Relaxed structures: C2/m CuAl(10-1) on Pmmn CuTe(001)

1 cell of CuAl(10-1) on 3 of CuTe(001), with [010] along [010]; the film is strained by −1.9% and −2.1% in the plane and +1.7% along its normal. The learned potential PET-MAD placed the film on the substrate, for up to three pairs of terminations. DFT then relaxed up to 6 Å on each side of the interface, with the rest of the substrate held and the rest of the film rigid, and the same atoms of each slab alone.

The interface (20 Al, 32 Cu and 12 Te atoms), relaxed in r2SCAN+rVV10:
64
Lattice="0 3.9844 0 -9.5846 0 0 0 0 40.32" pbc="T T F"
Te -7.989 3.971 7.237
Te -4.795 3.971 7.237
Te -1.6 3.971 7.237
Cu -7.986 1.978 8.901
Cu -4.791 1.978 8.901
Cu -1.596 1.978 8.901
Cu -9.579 3.976 9.419
Cu -6.384 3.976 9.419
Cu -3.189 3.976 9.419
Te -6.393 1.985 11.073
Te -3.198 1.985 11.073
Te -0.003 1.985 11.073
Te -8.098 3.97 14.063
Te -4.836 3.97 14.14
Te -1.663 3.971 14.255
Cu -7.799 1.978 15.577
Cu -4.977 1.978 15.717
Cu -1.623 1.979 15.879
Cu -9.497 3.974 16.301
Cu -6.472 3.971 16.327
Cu -3.351 3.971 16.34
Te -9.541 1.981 17.97
Te -6.511 1.979 17.997
Te -3.35 1.978 17.983
Al -1.155 1.959 20.348
Cu -3.838 1.961 20.506
Al -6.385 1.961 20.796
Al -2.775 3.954 21.449
Cu -5.138 3.954 21.486
Cu -7.563 3.953 21.637
Cu -0.446 3.953 21.735
Al -8.749 1.961 22.375
Cu -1.792 1.962 22.713
Al -4.293 1.962 22.93
Al -6.089 3.955 23.705
Cu -8.683 3.953 23.937
Al -1.726 3.954 24.165
Cu -0.4 1.959 24.917
Al -7.641 1.961 25.006
Cu -2.849 1.962 25.054
Cu -5.305 1.964 25.16
Al -4.022 3.955 25.871
Cu -6.599 3.96 26.152
Al -9.142 3.942 26.369
Al -1.387 1.975 27.146
Cu -3.932 1.961 27.362
Al -6.513 1.966 27.643
Cu -5.208 3.956 28.322
Cu -7.67 3.958 28.444
Al -2.878 3.958 28.517
Cu -0.543 3.961 28.583
Al -8.799 1.967 29.315
Cu -1.802 1.966 29.584
Al -4.406 1.964 29.802
Al -6.261 3.957 30.542
Cu -8.731 3.958 30.749
Al -1.697 3.958 31.165
Cu -2.926 1.966 31.838
Cu -0.459 1.965 31.839
Cu -5.366 1.967 32.031
Al -7.721 1.967 32.135
Al -4.122 3.96 32.527
Cu -6.643 3.958 32.97
Al -9.21 3.959 33.176

The strained slab of C2/m CuAl(10-1) alone (20 Al and 20 Cu atoms), relaxed in r2SCAN+rVV10:
40
Lattice="0 3.9844 0 -9.5846 0 0 0 0 25.92" pbc="T T F"
Al -1.325 1.96 6.486
Cu -3.875 1.96 6.697
Al -6.378 1.961 7.157
Al -2.792 3.953 7.547
Cu -5.151 3.953 7.659
Cu -7.594 3.953 7.846
Cu -0.478 3.953 7.885
Al -8.833 1.96 8.535
Cu -1.788 1.96 8.952
Al -4.251 1.961 9.139
Al -6.101 3.954 9.895
Cu -8.722 3.952 10.121
Al -1.729 3.952 10.37
Cu -0.408 1.958 11.132
Al -7.652 1.961 11.197
Cu -2.856 1.961 11.267
Cu -5.317 1.963 11.359
Al -4.034 3.954 12.075
Cu -6.611 3.959 12.355
Al -9.154 3.941 12.572
Al -1.399 1.974 13.349
Cu -3.944 1.96 13.566
Al -6.525 1.965 13.847
Cu -5.22 3.955 14.525
Cu -7.682 3.957 14.648
Al -2.89 3.957 14.72
Cu -0.555 3.96 14.786
Al -8.811 1.966 15.518
Cu -1.814 1.965 15.787
Al -4.418 1.963 16.005
Al -6.273 3.956 16.746
Cu -8.743 3.957 16.952
Al -1.709 3.957 17.368
Cu -2.938 1.965 18.041
Cu -0.472 1.964 18.042
Cu -5.378 1.966 18.234
Al -7.733 1.966 18.338
Al -4.134 3.959 18.73
Cu -6.655 3.958 19.174
Al -9.222 3.958 19.379

The interface (20 Al, 32 Cu and 12 Te atoms), relaxed in r2SCAN+rVV10:
64
Lattice="0 3.9844 0 -9.5846 0 0 0 0 40.32" pbc="T T F"
Te -7.989 3.971 7.255
Te -4.795 3.971 7.255
Te -1.6 3.971 7.255
Cu -7.986 1.978 8.919
Cu -4.791 1.978 8.919
Cu -1.596 1.978 8.919
Cu -9.579 3.976 9.437
Cu -6.384 3.976 9.437
Cu -3.189 3.976 9.437
Te -6.393 1.985 11.091
Te -3.198 1.985 11.091
Te -0.003 1.985 11.091
Te -4.787 0.045 14.073
Te -1.672 0.017 14.15
Te -7.961 0.015 14.263
Cu -4.748 2.041 15.669
Cu -1.978 2.023 15.694
Cu -7.749 2.02 15.883
Cu -0.075 0.276 16.188
Cu -6.192 0.02 16.312
Cu -3.473 0.065 16.423
Te -0.219 2.265 17.796
Te -3.199 2.06 18.083
Te -6.455 1.913 18.231
Al -7.632 3.878 19.879
Al -0.246 1.461 20.476
Cu -2.82 1.474 20.655
Al -5.304 1.476 21.103
Al -1.709 3.469 21.615
Cu -4.043 3.47 21.752
Cu -8.952 3.454 21.878
Cu -6.451 3.477 21.939
Al -7.699 1.485 22.643
Cu -0.638 1.471 22.973
Al -3.133 1.488 23.145
Al -4.98 3.487 23.969
Cu -7.595 3.483 24.158
Al -0.599 3.476 24.415
Cu -8.855 1.489 25.188
Al -6.522 1.491 25.278
Cu -1.719 1.487 25.293
Cu -4.174 1.496 25.389
Al -2.883 3.484 26.114
Cu -5.46 3.489 26.394
Al -8.003 3.471 26.611
Al -0.248 1.504 27.388
Cu -2.793 1.49 27.605
Al -5.374 1.495 27.886
Cu -4.072 3.485 28.542
Cu -6.54 3.486 28.695
Al -1.74 3.487 28.746
Cu -8.971 3.489 28.869
Al -7.623 1.496 29.624
Cu -0.712 1.494 29.752
Al -3.288 1.492 30.036
Al -5.136 3.484 30.748
Cu -7.559 3.486 31.201
Al -0.531 3.487 31.365
Cu -8.889 1.494 31.818
Cu -1.762 1.495 32.027
Cu -4.22 1.495 32.264
Al -6.616 1.495 32.429
Al -2.944 3.488 32.69
Cu -5.411 3.488 33.14

The strained slab of C2/m CuAl(10-1) alone (20 Al and 20 Cu atoms), relaxed in r2SCAN+rVV10:
40
Lattice="0 3.9844 0 -9.5846 0 0 0 0 26.88" pbc="T T F"
Al -7.558 1.021 6.884
Al -0.4 1.58 7.236
Cu -2.809 1.553 7.583
Al -5.252 1.543 7.827
Al -1.723 3.55 8.448
Cu -4.058 3.533 8.602
Cu -8.942 3.541 8.715
Cu -6.494 3.521 8.685
Al -7.698 1.547 9.561
Cu -0.671 1.554 9.791
Al -3.176 1.551 10.015
Al -5.045 3.544 10.777
Cu -7.614 3.535 11.027
Al -0.623 3.54 11.251
Cu -8.89 1.54 12.013
Al -6.544 1.54 12.124
Cu -1.748 1.546 12.141
Cu -4.203 1.547 12.245
Al -2.916 3.536 12.952
Cu -5.493 3.541 13.232
Al -8.036 3.523 13.45
Al -0.281 1.556 14.227
Cu -2.826 1.542 14.443
Al -5.407 1.547 14.724
Cu -4.105 3.537 15.381
Cu -6.573 3.539 15.534
Al -1.773 3.539 15.584
Cu -9.004 3.541 15.708
Al -7.656 1.548 16.462
Cu -0.745 1.547 16.59
Al -3.321 1.544 16.875
Al -5.169 3.536 17.587
Cu -7.592 3.538 18.039
Al -0.564 3.54 18.203
Cu -8.922 1.546 18.657
Cu -1.795 1.547 18.866
Cu -4.253 1.548 19.103
Al -6.649 1.548 19.268
Al -2.977 3.54 19.528
Cu -5.444 3.54 19.979

The interface (20 Al, 32 Cu and 12 Te atoms), relaxed in r2SCAN+rVV10:
64
Lattice="0 3.9844 0 -9.5846 0 0 0 0 40.32" pbc="T T F"
Te -7.989 3.971 7.13
Te -4.795 3.971 7.13
Te -1.6 3.971 7.13
Cu -7.986 1.978 8.793
Cu -4.791 1.978 8.793
Cu -1.596 1.978 8.793
Cu -9.579 3.976 9.312
Cu -6.384 3.976 9.312
Cu -3.189 3.976 9.312
Te -6.393 1.985 10.965
Te -3.198 1.985 10.965
Te -0.003 1.985 10.965
Te -1.681 0.039 14.065
Te -8.094 0.046 14.207
Te -4.821 0.046 14.234
Cu -1.51 2.033 15.643
Cu -8.393 2.036 15.81
Cu -4.544 2.039 15.821
Cu -6.506 0.022 16.247
Cu -3 0.049 16.369
Cu -0.245 0.042 16.445
Te -6.467 2.021 17.842
Te -3.149 2.046 18.088
Te -0.12 2.034 18.155
Cu -4.855 2.113 20.056
Al -7.381 2.117 20.452
Cu -6.052 0.119 21.124
Al -3.692 0.122 21.078
Cu -8.472 0.123 21.309
Cu -1.365 0.126 21.513
Al -0.109 2.118 21.999
Cu -2.658 2.119 22.255
Al -5.154 2.114 22.525
Al -6.954 0.129 23.35
Cu -9.526 0.13 23.577
Al -2.601 0.129 23.776
Cu -1.264 2.121 24.525
Al -8.492 2.124 24.627
Cu -3.709 2.122 24.657
Cu -6.157 2.126 24.79
Al -4.871 0.133 25.507
Cu -7.452 0.141 25.776
Al -0.411 0.123 25.993
Al -2.241 2.141 26.77
Cu -4.785 2.127 26.986
Al -7.366 2.132 27.267
Cu -6.054 0.129 28.015
Cu -8.515 0.139 28.089
Al -3.729 0.139 28.104
Cu -1.388 0.141 28.228
Al -0.046 2.132 28.956
Cu -2.694 2.131 29.17
Al -5.25 2.125 29.451
Al -7.086 0.134 30.215
Cu -9.563 0.138 30.44
Al -2.589 0.137 30.735
Cu -1.27 2.129 31.248
Cu -3.78 2.126 31.514
Cu -6.222 2.128 31.676
Al -8.582 2.129 31.833
Al -4.948 0.136 32.302
Cu -7.503 0.137 32.634
Al -0.513 0.136 32.949
Al -2.33 2.13 33.454

The strained slab of C2/m CuAl(10-1) alone (20 Al and 20 Cu atoms), relaxed in r2SCAN+rVV10:
40
Lattice="0 3.9844 0 -9.5846 0 0 0 0 26.88" pbc="T T F"
Cu -4.877 2.327 6.888
Al -7.366 2.327 7.244
Al -3.727 0.335 7.644
Cu -6.097 0.335 7.691
Cu -8.534 0.335 7.92
Cu -1.411 0.335 8.125
Al -0.182 2.327 8.595
Cu -2.734 2.327 8.766
Al -5.169 2.328 9.249
Al -7.024 0.335 9.936
Cu -0.008 0.334 10.188
Al -2.685 0.334 10.349
Cu -1.342 2.324 11.095
Al -8.569 2.327 11.203
Cu -3.764 2.327 11.292
Cu -6.24 2.329 11.417
Al -4.936 0.335 12.065
Cu -7.534 0.341 12.366
Al -0.493 0.323 12.583
Al -2.322 2.341 13.36
Cu -4.867 2.327 13.576
Al -7.448 2.332 13.857
Cu -6.136 0.329 14.605
Cu -8.597 0.339 14.679
Al -3.811 0.339 14.694
Cu -1.47 0.341 14.818
Al -0.128 2.332 15.546
Cu -2.776 2.331 15.76
Al -5.332 2.325 16.041
Al -7.168 0.334 16.806
Cu -0.061 0.338 17.031
Al -2.671 0.337 17.325
Cu -1.352 2.329 17.838
Cu -3.862 2.326 18.104
Cu -6.304 2.328 18.266
Al -8.664 2.329 18.423
Al -5.029 0.336 18.892
Cu -7.585 0.337 19.224
Al -0.595 0.336 19.539
Al -2.412 2.33 20.044
